Relaxed structures: Ni(111) on TiN(110) (rock salt structure)

The metal film is strained to fit the substrate, and the learned potential PET-MAD placed it. DFT then relaxed the substrate's upper half and the film's two nearest planes, with the rest of the film rigid.

The substrate's slab alone (30 N and 30 Ti atoms), relaxed in r2SCAN+rVV10:
60
Lattice="-5.9753 4.2251 0 -2.9876 -8.4503 0 0 0 26.3742" pbc="T T F"
N -7.469 -4.224 5.5
N -4.482 -4.224 5.5
N -1.494 -4.224 5.5
N -4.482 0.001 5.5
N -1.494 0.001 5.5
Ti -4.482 -6.338 5.639
Ti -7.469 -2.113 5.639
Ti -4.482 -2.113 5.639
Ti -1.494 -2.113 5.639
Ti -4.482 2.112 5.639
N -2.988 -6.338 6.949
Ti -5.976 -4.225 6.859
Ti -2.989 -4.225 6.859
N -5.975 -2.113 6.949
N -2.988 -2.113 6.949
Ti -5.976 0 6.859
Ti -2.989 0 6.859
Ti -0.001 0 6.859
N -5.975 2.112 6.949
N -2.988 2.112 6.949
Ti -4.481 -6.338 8.447
N -7.469 -4.225 8.447
N -4.481 -4.225 8.447
N -1.494 -4.225 8.447
Ti -7.469 -2.113 8.447
Ti -4.481 -2.113 8.447
Ti -1.494 -2.112 8.447
N -4.481 0 8.447
N -1.494 0 8.447
Ti -4.481 2.113 8.447
N -2.988 -6.338 9.946
N -5.975 -2.113 9.946
N -2.988 -2.113 9.946
N -5.975 2.112 9.946
N -2.988 2.112 9.946
Ti -5.975 -4.225 9.975
Ti -2.987 -4.225 9.975
Ti -5.975 0 9.975
Ti -2.987 0 9.975
Ti 0 0 9.975
Ti -4.482 -6.338 11.545
N -7.47 -4.226 11.461
N -4.482 -4.226 11.461
N -1.494 -4.226 11.461
Ti -7.47 -2.113 11.545
Ti -4.482 -2.113 11.545
Ti -1.494 -2.113 11.545
N -4.482 -0.001 11.461
N -1.494 -0.001 11.461
Ti -4.482 2.112 11.545
Ti -5.976 -4.226 12.77
Ti -2.988 -4.226 12.77
Ti -5.976 -0.001 12.77
Ti -2.988 -0.001 12.77
Ti -0.001 -0.001 12.77
N -2.988 -6.338 12.903
N -5.976 -2.113 12.903
N -2.988 -2.113 12.903
N -5.976 2.112 12.903
N -2.988 2.112 12.903

The strained film alone (48 Ni atoms), relaxed in r2SCAN+rVV10:
48
Lattice="-5.9753 4.2251 0 -2.9876 -8.4503 0 0 0 26.3742" pbc="T T F"
Ni -2.998 -8.356 15.195
Ni -4.99 -6.948 15.195
Ni -2.749 -5.891 15.195
Ni -6.981 -5.539 15.195
Ni -4.741 -4.483 15.195
Ni -2.5 -3.427 15.195
Ni -6.733 -3.075 15.195
Ni -4.492 -2.018 15.195
Ni -2.251 -0.962 15.195
Ni -6.483 -0.61 15.195
Ni -4.243 0.446 15.195
Ni -6.235 1.855 15.195
Ni -4.17 -5.787 17.172
Ni -1.93 -4.73 17.172
Ni -6.162 -4.378 17.172
Ni -3.921 -3.322 17.172
Ni -8.154 -2.97 17.172
Ni -1.681 -2.266 17.172
Ni -5.913 -1.914 17.172
Ni -3.673 -0.857 17.172
Ni -1.432 0.199 17.172
Ni -5.664 0.551 17.172
Ni -3.424 1.607 17.172
Ni -5.415 3.016 17.172
Ni -3.603 -7.094 19.158
Ni -5.595 -5.685 19.158
Ni -3.354 -4.629 19.158
Ni -7.586 -4.277 19.158
Ni -5.346 -3.221 19.158
Ni -3.105 -2.164 19.158
Ni -7.337 -1.812 19.158
Ni -0.864 -1.108 19.158
Ni -5.097 -0.756 19.158
Ni -2.856 0.3 19.158
Ni -7.089 0.652 19.158
Ni -4.848 1.709 19.158
Ni -3.022 -8.385 21.159
Ni -5.014 -6.976 21.159
Ni -2.773 -5.92 21.159
Ni -7.006 -5.568 21.159
Ni -4.765 -4.512 21.159
Ni -2.524 -3.455 21.159
Ni -6.757 -3.103 21.159
Ni -4.516 -2.047 21.159
Ni -2.275 -0.991 21.159
Ni -6.508 -0.639 21.159
Ni -4.267 0.418 21.159
Ni -6.259 1.826 21.159
